Relaxed point defects in BaScCuS3 (Cmcm)

Each is one defect in a periodic cell, named by the atoms that it adds and removes. Nearby atoms may have rearranged, and its site needn't be the most stable one. Unless it was free, the lattice is the bulk crystal's, which may come from another functional.

S in place of one Cu atom (Ba10Cu9S31Sc10, charge +1), loosely relaxed in r2SCAN:
60
Lattice="0 0 9.806 -9.7337 -6.7237 0 9.7337 -6.7237 0" pbc="T T T"
Sc -2.064 -6.542 0.028
S -3.882 -8.369 0.48
S 3.862 -8.407 0.489
S -1.942 -1.716 0.497
S 1.944 -1.696 0.499
S 0.062 -8.192 1.063
Ba -2.081 -10.316 2.257
S -0.017 -12.632 2.431
Cu -7.81 -7.194 2.441
Cu -3.9 -7.185 2.444
Cu 3.892 -7.195 2.42
Cu 7.795 -7.209 2.438
S 5.837 -5.958 2.425
S -5.855 -5.926 2.439
S -2.1 -5.797 2.448
S 2.179 -5.678 2.357
Ba 0.004 -3.491 2.425
Ba -3.936 -3.395 2.422
Ba 3.932 -3.309 2.405
Ba 1.972 -10.287 2.521
S 0.395 -7.631 3.076
S -0.551 -8.888 4.402
S -3.976 -8.41 4.375
S 3.889 -8.402 4.364
S -1.935 -1.732 4.358
S 1.92 -1.712 4.365
Sc 2.188 -6.538 4.836
Sc -5.878 -6.732 4.896
Sc -2.078 -6.706 4.86
Sc 5.918 -6.747 4.886
Sc -0.004 -0.012 4.883
S -1.948 -11.758 5.418
S 1.926 -11.732 5.43
S 0.03 -5.132 5.36
S -3.922 -5.015 5.43
S 3.985 -4.964 5.427
Ba -3.853 -9.953 7.324
Ba 3.896 -9.988 7.324
S 5.846 -7.569 7.33
S 1.958 -7.547 7.309
Cu 0.018 -6.301 7.35
Cu 7.767 -6.278 7.337
Cu 3.9 -6.249 7.337
Ba -1.929 -3.289 7.298
Ba 1.943 -3.255 7.323
S 0.001 -0.819 7.338
Ba 0.016 -10.074 7.364
S -5.851 -7.533 7.352
S -1.921 -7.548 7.412
Cu -3.877 -6.258 7.351
Cu -7.786 -6.25 7.357
S -1.931 -11.737 9.234
S -3.94 -4.956 9.244
S 3.971 -4.964 9.217
S 1.926 -11.709 9.28
S 0.013 -5.015 9.26
Sc 5.867 -6.76 9.779
Sc -5.882 -6.708 9.792
Sc 2.094 -6.566 9.781
Sc 0.004 -0.022 9.797

S in place of one Sc atom (Ba10Cu10S31Sc9, charge +1), loosely relaxed in r2SCAN:
60
Lattice="0 0 9.806 -9.7337 -6.7237 0 9.7337 -6.7237 0" pbc="T T T"
Sc -1.94 -6.732 0
Sc 1.931 -6.731 0.002
S -3.956 -8.413 0.52
S -0.002 -8.427 0.525
S 3.949 -8.412 0.524
S -1.704 -1.63 0.478
S 1.699 -1.629 0.481
Ba -1.939 -10.184 2.394
Ba 1.927 -10.186 2.395
Cu 7.807 -7.205 2.448
S -0.005 -12.604 2.472
Cu -7.813 -7.2 2.45
Cu -3.896 -7.21 2.456
Cu -0.003 -7.203 2.456
Cu 3.889 -7.207 2.458
S -5.862 -5.939 2.46
S -1.964 -5.924 2.458
S 1.951 -5.921 2.458
S 5.854 -5.943 2.461
Ba -3.941 -3.503 2.538
Ba 3.925 -3.498 2.534
Ba 0.002 -3.557 2.591
S -3.906 -8.456 4.38
S -0.006 -8.459 4.375
S 3.896 -8.452 4.382
S -1.925 -1.715 4.392
S 1.914 -1.715 4.393
Sc -0.005 -13.352 4.773
Sc -1.948 -6.779 4.9
Sc 1.937 -6.779 4.898
Sc -5.847 -6.738 4.92
Sc 5.841 -6.737 4.922
S 1.935 -11.75 5.425
S -1.94 -11.747 5.425
S -0.004 -5.051 5.42
S -3.907 -5.045 5.419
S 3.901 -5.046 5.419
Ba -3.896 -9.963 7.322
Ba 3.894 -9.966 7.33
Ba -1.955 -3.36 7.255
Ba 1.944 -3.355 7.255
S -5.861 -7.552 7.38
S -1.95 -7.546 7.362
S 1.942 -7.544 7.362
S 5.857 -7.548 7.379
Cu -3.909 -6.258 7.358
Cu -0.005 -6.259 7.36
Cu 3.902 -6.255 7.357
Cu -7.788 -6.236 7.355
Cu 7.785 -6.234 7.354
Ba -0.008 -10.031 7.45
S -0.002 -0.79 7.564
S -2.115 -11.655 9.241
S 2.103 -11.655 9.241
S -3.831 -4.966 9.272
S -0.004 -4.996 9.278
S 3.823 -4.964 9.269
S -0.004 -0.492 9.677
Sc -5.784 -6.554 9.764
Sc 5.773 -6.555 9.767

S in place of one Sc atom (Ba10Cu10S31Sc9, charge -1), loosely relaxed in r2SCAN:
60
Lattice="0 0 9.806 -9.7337 -6.7237 0 9.7337 -6.7237 0" pbc="T T T"
Sc -5.824 -6.661 0.011
Sc -1.949 -6.719 0.002
Sc 1.942 -6.735 0.002
S -3.818 -8.394 0.547
S 0.014 -8.427 0.536
S 3.905 -8.399 0.533
S -2.181 -1.688 0.498
S 2.331 -1.812 0.632
S -0.002 -12.673 2.415
Ba -1.901 -10.207 2.389
Ba 1.912 -10.219 2.386
Cu -7.777 -7.194 2.444
Cu 7.751 -7.143 2.422
Ba 0.06 -3.393 2.406
Cu 0.005 -7.195 2.46
Cu 3.867 -7.177 2.455
Cu -3.846 -7.139 2.453
S -5.823 -5.881 2.492
S -1.908 -5.851 2.462
S 1.94 -5.878 2.46
S 5.817 -5.887 2.462
Ba -3.911 -3.468 2.504
Ba 3.952 -3.441 2.546
S -3.868 -8.402 4.373
S 0.002 -8.441 4.38
S 3.881 -8.433 4.369
S -1.946 -1.695 4.352
S 1.925 -1.683 4.426
Sc -0.013 -13.361 4.741
Sc -5.855 -6.715 4.917
Sc -1.919 -6.73 4.901
Sc 1.933 -6.737 4.904
Sc 5.834 -6.715 4.907
S -1.965 -11.723 5.407
S -3.879 -5.012 5.435
S 0.015 -4.998 5.43
S 1.928 -11.749 5.453
S 3.872 -5.019 5.45
Ba -3.931 -9.952 7.326
S 5.832 -7.546 7.346
Ba -1.938 -3.301 7.304
Ba 3.908 -9.999 7.357
S -1.926 -7.557 7.35
S 1.924 -7.574 7.353
S -5.849 -7.526 7.355
Cu -3.88 -6.259 7.358
Cu 0.007 -6.25 7.353
Cu 3.866 -6.272 7.357
Cu -7.811 -6.239 7.406
Cu 7.707 -6.188 7.351
Ba 1.913 -3.224 7.418
Ba 0.004 -10.116 7.518
S -0.073 -0.714 7.465
S -2.178 -11.624 9.237
S 2.156 -11.648 9.26
S -3.817 -4.992 9.271
S 0.008 -5.026 9.284
S 3.803 -4.981 9.25
S -0.219 -1.294 9.513
Sc 5.75 -6.535 9.757

S in place of one Sc atom (Ba10Cu10S31Sc9, charge -3), loosely relaxed in r2SCAN:
60
Lattice="0 0 9.806 -9.7337 -6.7237 0 9.7337 -6.7237 0" pbc="T T T"
Sc 5.808 -6.711 0.02
S 2.491 -1.991 0.387
S 3.784 -8.451 0.544
S -0.002 -8.424 0.508
S -3.802 -8.342 0.469
S -2.282 -1.802 0.558
S -9.221 -6.525 1.325
Ba 0.044 -3.08 2.055
Ba 1.806 -10.466 2.267
Ba -2.086 -10.016 2.321
Cu -7.391 -7.367 2.287
Cu 0.007 -7.197 2.441
Cu 3.729 -7.198 2.445
Cu -3.757 -7.102 2.408
S -5.722 -5.893 2.394
S -1.857 -5.793 2.405
S 1.864 -5.828 2.436
Cu 7.443 -7.311 2.487
S 5.692 -5.912 2.495
Ba -3.959 -3.455 2.474
Ba 3.909 -3.504 2.532
S -0.556 -12.47 2.882
S -0.017 -8.465 4.331
S 3.817 -8.456 4.339
S -3.878 -8.395 4.32
S 1.926 -1.676 4.288
S -1.999 -1.768 4.423
Sc -5.857 -6.707 4.825
Sc -1.898 -6.698 4.848
Sc 1.893 -6.754 4.868
Sc 5.804 -6.75 4.924
Sc -0.037 -0.082 5.127
S 1.944 -11.778 5.388
S -3.856 -5.021 5.376
S 0.004 -4.994 5.394
S 3.852 -5.037 5.445
S -2.003 -11.764 5.499
Ba 3.971 -9.972 7.197
S -5.783 -7.557 7.234
S -1.898 -7.602 7.294
S 1.902 -7.61 7.324
Cu -3.816 -6.293 7.272
Cu 0.002 -6.252 7.287
Cu 3.827 -6.311 7.349
Ba 1.962 -3.22 7.317
Ba -3.921 -10.022 7.372
S 5.82 -7.539 7.355
Cu -7.746 -6.302 7.351
Ba -1.929 -3.197 7.371
Ba 0.012 -10.187 7.535
Cu 7.786 -6.26 7.463
S 0.019 -0.796 7.483
S 2.332 -11.587 9.087
S 3.825 -5.058 9.243
S -3.79 -5.01 9.173
S 0.025 -4.997 9.198
S -2.196 -11.636 9.3
Sc -5.78 -6.714 9.69
Sc -1.924 -6.68 9.745
Sc 1.967 -6.74 9.797

S in place of one Sc atom (Ba10Cu10S31Sc9, charge -2, atomic moments summing to 0.7 μB), loosely relaxed in r2SCAN:
60
Lattice="0 0 9.806 -9.7337 -6.7237 0 9.7337 -6.7237 0" pbc="T T T"
Sc 1.938 -6.739 0.01
S -3.804 -8.408 0.548
S 0.016 -8.439 0.548
S 3.877 -8.399 0.565
S 2.314 -1.82 0.564
S -2.37 -1.743 0.688
Ba 0.031 -3.327 2.324
S -0.014 -12.666 2.397
Ba -1.92 -10.222 2.4
Ba 1.928 -10.248 2.381
Cu -7.79 -7.188 2.36
Cu 0.006 -7.189 2.461
Cu -3.828 -7.15 2.454
Cu 3.838 -7.148 2.465
Cu 7.715 -7.081 2.511
S -5.819 -5.906 2.463
S -1.905 -5.848 2.465
S 1.918 -5.848 2.465
S 5.776 -5.837 2.494
Ba 3.929 -3.402 2.528
Ba -3.952 -3.504 2.615
S -3.857 -8.409 4.372
S 0.012 -8.442 4.371
S 3.874 -8.402 4.383
S -1.976 -1.69 4.371
S 1.959 -1.676 4.358
Sc 0.011 -13.359 4.784
Sc -5.849 -6.71 4.896
Sc -1.906 -6.737 4.904
Sc 1.928 -6.722 4.911
Sc 5.841 -6.69 4.926
S -1.978 -11.692 5.41
S 1.998 -11.689 5.392
S 0.013 -5.001 5.444
S -3.852 -5.024 5.453
S 3.856 -5 5.463
S 0.063 -0.677 7.185
Ba -3.921 -9.974 7.33
S -1.897 -7.597 7.349
S -5.808 -7.528 7.326
Cu 0.027 -6.278 7.346
Ba -1.892 -3.219 7.316
Ba 3.957 -9.993 7.36
S 1.94 -7.598 7.357
S 5.849 -7.522 7.376
Cu -3.821 -6.293 7.362
Cu 3.863 -6.271 7.359
Cu -7.727 -6.205 7.359
Cu 7.789 -6.24 7.362
Ba 1.91 -3.167 7.421
Ba 0.015 -10.167 7.528
S -2.185 -11.64 9.24
S 2.199 -11.639 9.235
S 0.013 -5.057 9.27
S -3.795 -5.004 9.258
S 3.791 -4.977 9.251
S -0.533 -1.469 9.643
Sc -5.822 -6.694 9.792
Sc -1.947 -6.721 9.803
Sc 5.727 -6.527 9.79

Ba in place of one S atom (Ba11Cu10S29Sc10, charge +2), loosely relaxed in r2SCAN:
60
Lattice="0 0 9.806 -9.7337 -6.7237 0 9.7337 -6.7237 0" pbc="T T T"
Sc -5.808 -6.756 0.043
Sc 5.812 -6.753 0.043
Sc 0.001 -0.029 0
Sc -2.036 -6.456 0.101
Sc 2.04 -6.456 0.102
S -1.957 -1.688 0.533
S 1.96 -1.69 0.534
S -3.767 -8.407 0.583
S 3.768 -8.405 0.581
Cu 0.002 -7.253 2.024
S 0.002 -12.587 2.448
Cu -7.797 -7.183 2.457
Cu -3.846 -7.198 2.53
Cu 3.852 -7.202 2.529
Cu 7.799 -7.181 2.457
S -5.794 -5.957 2.483
S 5.796 -5.955 2.483
S -1.934 -5.858 2.537
S 1.94 -5.859 2.537
Ba -3.895 -3.435 2.474
Ba -0.002 -3.439 2.473
Ba 3.901 -3.431 2.472
Ba -2.08 -10.241 2.648
Ba 2.079 -10.243 2.651
S -0.001 -8.306 4.11
S -1.965 -1.734 4.374
S 1.967 -1.735 4.374
S -3.841 -8.45 4.459
S 3.842 -8.453 4.458
Sc -5.758 -6.784 4.93
Sc 5.76 -6.787 4.931
Sc 0.002 -0.139 4.853
Sc -1.932 -6.666 4.955
Sc 1.932 -6.668 4.955
S -2.05 -11.853 5.366
S 2.052 -11.853 5.371
S -3.866 -5.046 5.505
S 0.002 -5.034 5.509
S 3.868 -5.047 5.503
Ba 0.003 -10.048 6.409
S 0 -0.786 7.344
Ba -3.898 -10.007 7.393
Ba 3.893 -10.006 7.39
S -5.815 -7.533 7.404
S 5.817 -7.533 7.405
Cu -3.826 -6.288 7.434
Cu 3.827 -6.288 7.434
Cu -7.785 -6.245 7.361
Cu 7.784 -6.244 7.359
Ba -1.94 -3.23 7.358
Ba 1.944 -3.23 7.36
S -1.869 -7.619 7.508
S 1.871 -7.621 7.505
Cu 0.001 -6.263 7.456
S -1.941 -11.719 9.284
S 1.944 -11.723 9.29
S -3.939 -4.945 9.305
S 0.002 -4.917 9.314
S 3.941 -4.946 9.304
Ba 0.009 -9.368 9.546

Ba in place of one S atom (Ba11Cu10S29Sc10, charge +4), relaxed in r2SCAN:
60
Lattice="0 0 9.806 -9.7337 -6.7237 0 9.7337 -6.7237 0" pbc="T T T"
Sc 0.001 -13.411 0
Ba 0.013 -9.028 0.011
Sc -5.928 -6.698 0.013
Sc 5.932 -6.69 0.012
Sc -2.291 -6.366 -0.001
S -3.694 -8.405 0.546
S 3.688 -8.401 0.543
S -1.949 -1.67 0.504
S 1.95 -1.673 0.504
Ba -0.001 -3.387 2.431
S 0.001 -12.613 2.466
Cu -3.846 -7.251 2.506
Cu -7.791 -7.197 2.454
Cu 3.852 -7.245 2.499
Cu 7.792 -7.196 2.454
S -5.775 -6.002 2.464
S 5.779 -5.997 2.463
S -1.989 -5.857 2.455
S 1.991 -5.853 2.457
Ba -3.916 -3.382 2.458
Ba 3.917 -3.383 2.459
Ba -2.133 -10.373 2.721
Ba 2.136 -10.376 2.727
Cu 0.003 -6.777 2.672
S 0 -8.456 4.102
S 3.862 -8.448 4.446
S -1.961 -1.738 4.373
S 1.961 -1.736 4.374
S -3.86 -8.448 4.452
Sc -5.79 -6.787 4.924
Sc 5.793 -6.788 4.924
Sc 0 -0.13 4.872
Sc -1.996 -6.688 4.964
Sc 1.998 -6.689 4.96
S -2.024 -11.856 5.407
S 2.027 -11.856 5.41
S 0.002 -5.066 5.42
S -3.869 -5.033 5.439
S 3.874 -5.037 5.436
Ba -0.002 -10.107 6.605
Ba -3.881 -9.951 7.318
Ba 3.88 -9.95 7.314
Cu 0.001 -6.254 7.348
Ba -1.927 -3.222 7.31
Ba 1.931 -3.221 7.302
S -5.843 -7.511 7.407
S 5.844 -7.512 7.407
Cu -7.786 -6.228 7.424
Cu -3.894 -6.237 7.361
Cu 3.893 -6.238 7.36
Cu 7.783 -6.225 7.421
S -0.002 -0.77 7.367
S -1.9 -7.565 7.496
S 1.902 -7.568 7.496
S -4.06 -4.867 9.242
S 4.063 -4.863 9.238
S -1.856 -11.587 9.281
S 1.856 -11.589 9.281
S 0 -5.195 9.392
Sc 2.292 -6.357 9.802

Ba in place of one S atom (Ba11Cu10S29Sc10, charge +3, atomic moments summing to 0.5 μB), loosely relaxed in r2SCAN:
60
Lattice="0 0 9.806 -9.7337 -6.7237 0 9.7337 -6.7237 0" pbc="T T T"
Sc -5.852 -6.749 0.031
Sc 5.856 -6.746 0.03
Sc -2.145 -6.413 0.055
Sc 2.147 -6.412 0.053
S -1.952 -1.684 0.522
S 1.956 -1.686 0.523
S -3.744 -8.406 0.57
S 3.745 -8.403 0.566
Cu 0.002 -7.087 2.273
S 0.001 -12.598 2.451
Cu -7.792 -7.192 2.455
Cu -3.853 -7.225 2.525
Cu 3.857 -7.225 2.521
Cu 7.793 -7.191 2.455
S -5.785 -5.977 2.475
S 5.787 -5.974 2.474
S -1.947 -5.878 2.507
S 1.95 -5.877 2.506
Ba -3.899 -3.422 2.47
Ba -0.002 -3.433 2.469
Ba 3.904 -3.42 2.47
Ba -2.109 -10.308 2.689
Ba 2.109 -10.31 2.691
S -0.001 -8.39 4.129
S -1.965 -1.739 4.373
S 1.966 -1.738 4.373
S -3.846 -8.458 4.46
S 3.848 -8.459 4.457
Sc -5.764 -6.792 4.926
Sc 5.767 -6.792 4.926
Sc 0.001 -0.142 4.854
Sc -1.946 -6.688 4.961
Sc 1.947 -6.688 4.958
S -2.045 -11.857 5.373
S 2.049 -11.857 5.376
S -3.856 -5.052 5.475
S 0.002 -5.064 5.489
S 3.859 -5.053 5.473
Ba -0.001 -10.094 6.504
Ba -1.933 -3.228 7.336
Ba 1.936 -3.227 7.335
S 0 -0.779 7.349
Ba -3.895 -9.992 7.36
Ba 3.898 -9.993 7.357
S -5.824 -7.527 7.404
S 5.825 -7.527 7.403
Cu -3.839 -6.278 7.4
Cu 0.004 -6.282 7.445
Cu 3.839 -6.28 7.397
Cu -7.781 -6.242 7.369
Cu 7.78 -6.241 7.367
S -1.879 -7.611 7.517
S 1.882 -7.615 7.514
S -1.908 -11.673 9.271
S 1.909 -11.676 9.274
S 0.001 -4.997 9.341
S -3.98 -4.923 9.277
S 3.983 -4.924 9.273
Ba 0.008 -9.276 9.665
Sc 0.001 -0.006 9.803

Ba in place of one Cu atom (Ba11Cu9S30Sc10, charge +1), relaxed in r2SCAN:
60
Lattice="0 0 9.806 -9.7337 -6.7237 0 9.7337 -6.7237 0" pbc="T T T"
S 0 -8.676 0.242
S -3.871 -8.413 0.502
S 3.878 -8.409 0.503
S -1.944 -1.729 0.516
S 1.949 -1.73 0.516
S 0.001 -12.677 2.45
Ba -1.939 -10.28 2.448
Cu -3.919 -7.201 2.449
S 5.876 -5.932 2.45
S -2.334 -5.616 2.449
S 2.337 -5.616 2.45
Ba 0 -3.338 2.449
Ba 4.015 -3.266 2.447
Ba 1.939 -10.281 2.452
Cu -7.79 -7.207 2.45
Cu 3.924 -7.198 2.451
Cu 7.792 -7.208 2.451
Ba 0.002 -7.029 2.451
S -5.871 -5.935 2.45
Ba -4.01 -3.266 2.451
S -3.874 -8.41 4.398
S 3.876 -8.412 4.396
S -1.946 -1.731 4.384
S 1.947 -1.729 4.384
S 0.008 -8.68 4.657
Sc -5.894 -6.734 4.911
Sc 5.896 -6.733 4.911
Sc 0.001 -0.025 4.912
Sc -2.146 -6.65 5.012
Sc 2.141 -6.66 5.015
S -1.944 -11.788 5.435
S 1.95 -11.789 5.438
S 0.002 -5.101 5.352
S -3.976 -4.976 5.463
S 3.978 -4.981 5.459
S -1.968 -7.509 7.349
Ba 1.944 -3.287 7.349
Ba 0.002 -10.098 7.352
Ba -3.838 -9.994 7.35
Ba 3.842 -9.993 7.356
S -5.838 -7.595 7.354
S 5.842 -7.596 7.352
S 1.972 -7.509 7.355
Cu -7.778 -6.33 7.354
Cu 3.935 -6.25 7.352
Cu 7.781 -6.33 7.353
Cu -3.931 -6.248 7.354
Cu 0.001 -6.244 7.353
Ba -1.94 -3.286 7.357
S 0.002 -0.867 7.353
S -3.974 -4.979 9.247
S 3.979 -4.976 9.243
S -1.947 -11.787 9.268
S 1.947 -11.788 9.271
S 0.001 -5.1 9.353
Sc -2.136 -6.66 9.689
Sc 2.147 -6.652 9.692
Sc -5.891 -6.733 9.795
Sc 5.897 -6.732 9.794
Sc 0.002 -0.025 9.794

Ba in place of one Sc atom (Ba11Cu10S30Sc9, charge -1), relaxed in r2SCAN:
60
Lattice="0 0 9.806 -9.7337 -6.7237 0 9.7337 -6.7237 0" pbc="T T T"
Sc 1.945 -6.723 0
S -3.835 -8.423 0.529
S 0.001 -8.443 0.525
S 3.839 -8.421 0.529
S -2.239 -1.851 0.629
S 2.241 -1.852 0.629
Ba -1.955 -10.159 2.436
Ba 1.954 -10.158 2.434
Cu -3.882 -7.186 2.449
Cu 3.883 -7.185 2.449
Ba -0.004 -3.423 2.438
Cu -7.737 -7.184 2.497
Cu 0 -7.197 2.451
Cu 7.735 -7.182 2.495
S -5.824 -5.894 2.459
S -1.934 -5.892 2.456
S 1.934 -5.891 2.457
S 5.824 -5.893 2.459
Ba -3.936 -3.477 2.517
Ba 3.942 -3.475 2.522
S 0.002 -12.514 2.664
S -3.872 -8.42 4.374
S 0 -8.437 4.377
S 3.873 -8.42 4.374
S -1.98 -1.724 4.378
S 1.978 -1.724 4.38
Sc -9.733 -6.723 4.9
Sc -5.847 -6.724 4.902
Sc -1.932 -6.723 4.902
Sc 1.932 -6.725 4.902
Sc 5.85 -6.725 4.9
S -1.979 -11.723 5.419
S 1.982 -11.723 5.421
S -3.871 -5.029 5.429
S 0.001 -5.01 5.427
S 3.873 -5.031 5.428
S 0 -0.936 7.138
Ba -3.944 -9.972 7.281
Ba 3.949 -9.972 7.284
S -5.824 -7.557 7.344
S -1.933 -7.557 7.347
S 1.935 -7.555 7.348
S 5.826 -7.552 7.343
Cu -7.735 -6.266 7.303
Cu 7.738 -6.263 7.302
Ba 0 -10.024 7.363
Cu -3.882 -6.265 7.355
Cu 3.883 -6.262 7.356
Cu 0 -6.25 7.355
Ba -1.961 -3.288 7.368
Ba 1.963 -3.29 7.366
S -2.241 -11.597 9.171
S 2.242 -11.599 9.171
S -3.837 -5.028 9.275
S 0 -5.003 9.278
S 3.837 -5.026 9.276
Sc -5.768 -6.726 9.804
Sc -1.944 -6.725 9.805
Sc 5.772 -6.724 9.803
Ba -0.002 -0.002 9.805

Cu in place of one S atom (Ba10Cu11S29Sc10, charge +1), loosely relaxed in r2SCAN:
60
Lattice="0 0 9.806 -9.7337 -6.7237 0 9.7337 -6.7237 0" pbc="T T T"
Sc -5.9 -6.739 0.008
Sc 5.886 -6.735 0.007
Cu -0.002 -8.441 0.301
S -3.901 -8.414 0.523
S 3.892 -8.413 0.52
S -1.946 -1.707 0.521
S 1.932 -1.709 0.523
Cu -0.005 -7.22 2.369
S -0.003 -12.63 2.454
Ba -1.976 -10.194 2.484
Ba 1.963 -10.191 2.488
Cu -7.789 -7.2 2.454
Cu -3.897 -7.196 2.459
Cu 3.891 -7.198 2.458
Cu 7.786 -7.2 2.453
S -5.839 -5.913 2.452
S -1.927 -5.942 2.455
S 1.918 -5.944 2.458
S 5.832 -5.915 2.452
Ba -0.012 -3.462 2.456
Ba 3.882 -3.45 2.464
Ba -3.887 -3.448 2.467
S -0.009 -8.44 4.318
S -3.901 -8.44 4.387
S 3.884 -8.44 4.387
S -1.952 -1.723 4.378
S 1.938 -1.722 4.379
Sc -5.841 -6.739 4.903
Sc -1.959 -6.739 4.926
Sc 1.938 -6.739 4.927
Sc 5.829 -6.742 4.903
Sc -0.008 -0.029 4.89
S -1.969 -11.767 5.405
S 1.954 -11.764 5.406
S -3.879 -5.039 5.432
S 3.863 -5.044 5.435
S -0.008 -5.077 5.475
Ba -0.01 -10.082 7.155
Ba -3.904 -10.008 7.342
Ba 3.892 -10.005 7.341
Ba -1.94 -3.265 7.344
Ba 1.928 -3.267 7.342
S -1.952 -7.593 7.419
S 1.93 -7.601 7.421
S -5.849 -7.539 7.362
S 5.839 -7.537 7.362
Cu -3.877 -6.262 7.359
Cu -0.008 -6.341 7.431
Cu 3.858 -6.276 7.359
Cu -7.786 -6.249 7.358
Cu 7.78 -6.249 7.36
S -0.004 -0.812 7.352
S -1.921 -11.699 9.274
S 1.908 -11.702 9.274
S -3.944 -4.979 9.274
S -0.007 -5.041 9.307
S 3.93 -4.982 9.267
Sc -0.006 -13.434 9.803
Sc -2.106 -6.596 9.8
Sc 2.095 -6.595 9.798

Cu in place of one Ba atom (Ba9Cu11S30Sc10, charge -1), loosely relaxed in r2SCAN:
60
Lattice="0 0 9.806 -9.7337 -6.7237 0 9.7337 -6.7237 0" pbc="T T T"
Sc 0.001 -13.409 0.02
Sc -5.832 -6.706 0.008
Sc 5.833 -6.708 0.007
Sc -1.977 -6.755 0.053
Sc 1.976 -6.754 0.052
Cu 0.007 -2.954 0.374
S -3.947 -8.453 0.537
S 0.001 -8.463 0.527
S 3.948 -8.452 0.537
S -1.893 -1.712 0.527
S 1.9 -1.708 0.526
S -5.826 -5.89 2.45
S 5.826 -5.891 2.449
S -0.001 -12.583 2.457
Ba -1.995 -10.16 2.477
Ba 1.996 -10.161 2.477
Cu -7.818 -7.187 2.457
Cu -3.877 -7.193 2.457
Cu 0.002 -7.24 2.457
Cu 3.878 -7.194 2.457
Cu 7.816 -7.188 2.456
S -1.906 -5.945 2.463
S 1.907 -5.944 2.463
Ba -3.68 -3.47 2.5
Ba 3.678 -3.47 2.499
S -0.001 -8.467 4.398
S -3.926 -8.44 4.389
S 3.924 -8.441 4.39
S -1.95 -1.648 4.408
S 1.949 -1.648 4.407
Sc -5.861 -6.728 4.899
Sc -1.931 -6.728 4.895
Sc 1.932 -6.729 4.895
Sc 5.859 -6.728 4.898
Sc 0 -0.017 4.894
S -1.948 -11.715 5.444
S 1.949 -11.715 5.444
S 0.001 -5.051 5.43
S -3.887 -5.019 5.441
S 3.889 -5.019 5.441
Cu 0 -6.253 7.345
Ba -1.924 -3.285 7.255
Ba 1.926 -3.286 7.253
Ba -3.882 -9.994 7.361
Ba 0.001 -9.994 7.362
Ba 3.88 -9.994 7.36
S -1.949 -7.55 7.381
S 1.95 -7.551 7.381
S -5.846 -7.542 7.372
S 5.845 -7.543 7.372
Cu -3.893 -6.257 7.361
Cu 3.892 -6.257 7.361
Cu -7.788 -6.247 7.359
Cu 7.788 -6.248 7.36
S 0 -0.81 7.368
S -1.959 -11.722 9.287
S 1.958 -11.721 9.287
S -3.884 -5.014 9.287
S -0.002 -5.037 9.316
S 3.882 -5.014 9.287

Cu in place of one Sc atom (Ba10Cu11S30Sc9, charge -2), loosely relaxed in r2SCAN:
60
Lattice="0 0 9.806 -9.7337 -6.7237 0 9.7337 -6.7237 0" pbc="T T T"
Sc -5.821 -6.725 0.003
S -3.86 -8.417 0.538
S -0.014 -8.429 0.536
S 3.823 -8.417 0.54
S -2.16 -1.787 0.568
S 2.149 -1.84 0.551
Ba -0.04 -3.309 2.321
S -0.015 -12.689 2.431
Ba -1.942 -10.253 2.391
Ba 1.909 -10.229 2.434
Cu -7.785 -7.191 2.445
Cu 7.747 -7.178 2.438
Cu -3.865 -7.168 2.451
Cu -0.016 -7.188 2.456
Cu 3.818 -7.151 2.45
S -5.839 -5.908 2.464
S -1.938 -5.857 2.453
S 5.796 -5.9 2.467
S 1.894 -5.848 2.456
Ba -3.943 -3.424 2.456
Ba 3.906 -3.45 2.489
S -3.885 -8.425 4.364
S -0.022 -8.441 4.37
S 3.849 -8.422 4.366
S -1.978 -1.706 4.395
S 1.946 -1.716 4.389
Sc -5.85 -6.725 4.903
Sc -1.94 -6.72 4.9
Sc 1.904 -6.722 4.901
Sc 5.834 -6.721 4.902
Sc 9.714 -6.718 4.901
S -1.977 -11.734 5.42
S 1.955 -11.732 5.426
S -3.886 -5.018 5.44
S -0.021 -5 5.431
S 3.848 -5.023 5.438
Ba -3.953 -10.02 7.341
Ba 3.889 -9.995 7.329
S -1.929 -7.589 7.348
S 1.895 -7.593 7.347
S -5.823 -7.547 7.343
S 5.798 -7.545 7.337
Cu -7.753 -6.268 7.34
Cu -0.013 -6.252 7.346
Cu -3.854 -6.282 7.351
Cu 3.818 -6.294 7.354
Cu 7.741 -6.259 7.372
Ba -1.937 -3.192 7.416
Ba 1.919 -3.219 7.364
S -0.017 -0.751 7.422
Ba -0.015 -10.142 7.491
S -2.165 -11.649 9.239
S 2.128 -11.64 9.277
S -3.861 -5.027 9.261
S -0.015 -5.011 9.265
S 3.821 -5.026 9.262
Cu -8.795 -6.806 9.674
Sc -1.958 -6.722 9.804
Sc 1.949 -6.72 9.804
Sc 5.873 -6.718 9.805
